Relaxed structures: In0.375Ga0.625As0.0625Sb0.9375/In0.0625Ga0.9375Sb on In0.125Al0.875Sb(001)

Each layer is strained to the substrate's lattice, and an alloy is one quasirandom cell.

A superlattice of the two layers (As2Ga35In13Sb46), relaxed in r2SCAN:
96
Lattice="8.7823 0 0 0 8.7823 0 0 0 37.0135" pbc="T T T"
In 4.44 0.002 0.786
Ga 4.444 4.394 0.785
In 8.72 4.421 0.827
In 8.707 8.751 0.825
Sb 2.311 4.424 2.292
Sb 2.2 8.753 2.407
Sb 6.456 4.415 2.499
Sb 6.55 8.762 2.614
In 2.23 2.236 3.985
Ga 6.531 2.232 4.021
In 2.332 6.549 4.09
Ga 6.448 6.554 4.114
Sb 8.694 2.304 5.529
Sb 8.698 6.485 5.532
Sb 4.463 2.192 5.649
As 4.481 6.58 5.659
In 8.766 0.002 7.108
Ga 8.755 4.397 7.115
Ga 4.425 4.482 7.055
Ga 4.433 8.681 7.059
Sb 2.211 4.408 8.56
Sb 6.575 4.406 8.606
Sb 2.315 8.765 8.655
Sb 6.485 8.767 8.7
Ga 2.246 2.226 10.114
Ga 6.545 2.226 10.12
Ga 2.229 6.556 10.134
Ga 6.559 6.556 10.138
Sb 8.773 2.193 11.569
Sb 8.772 6.587 11.568
Sb 4.407 2.29 11.669
Sb 4.407 6.495 11.668
Ga 4.43 4.393 13.249
In 4.425 0.001 13.274
In 8.729 4.405 13.29
In 8.719 8.766 13.298
Sb 2.31 4.419 14.772
Sb 6.453 4.41 14.95
Sb 2.196 8.758 14.907
Sb 6.552 8.765 15.081
In 2.231 2.244 16.478
Ga 6.528 2.238 16.486
In 2.337 6.541 16.573
Ga 6.444 6.546 16.574
Sb 8.683 2.321 18.002
Sb 8.689 6.466 17.993
Sb 4.474 2.197 18.134
As 4.491 6.578 18.134
Ga 4.435 4.487 19.541
Ga 4.444 8.68 19.537
In 8.753 8.779 19.536
Ga 8.741 4.402 19.61
Sb 2.212 4.414 21.034
Sb 6.571 4.413 21.122
Sb 2.292 8.758 21.084
Sb 6.508 8.762 21.172
Ga 2.236 2.206 22.543
Ga 6.552 2.208 22.608
Ga 2.209 6.575 22.591
Ga 6.576 6.576 22.65
Sb 0.017 2.193 24.046
Sb 4.378 2.203 24.113
Sb 0.015 6.588 24.098
Sb 4.378 6.577 24.123
Ga 0.009 0.011 25.583
Ga 4.384 0.001 25.607
Ga 0.01 4.379 25.576
Ga 4.385 4.388 25.599
Sb 2.191 0.003 27.104
Sb 6.593 0.004 27.093
Sb 2.203 4.386 27.083
Sb 6.581 4.385 27.072
Ga 2.208 2.206 28.588
Ga 6.575 2.206 28.588
Ga 2.207 6.574 28.582
Ga 6.576 6.574 28.581
Sb 0.004 6.513 30.05
Sb 4.387 2.193 30.109
Sb 0.004 2.267 30.052
Sb 4.387 6.588 30.11
Ga 4.382 0.003 31.625
Ga 0.008 4.39 31.611
Ga 4.382 4.388 31.612
In 0.011 -0.001 31.671
Sb 2.195 4.388 33.135
Sb 6.586 4.388 33.094
Sb 6.477 0.004 33.216
Sb 2.307 0.003 33.258
Ga 6.55 6.55 34.632
Ga 2.221 2.233 34.71
Ga 6.563 2.233 34.651
Ga 2.234 6.55 34.695
Sb 8.753 2.198 36.146
Sb 8.752 6.584 36.09
Sb 4.422 2.299 36.207
Sb 4.424 6.487 36.204
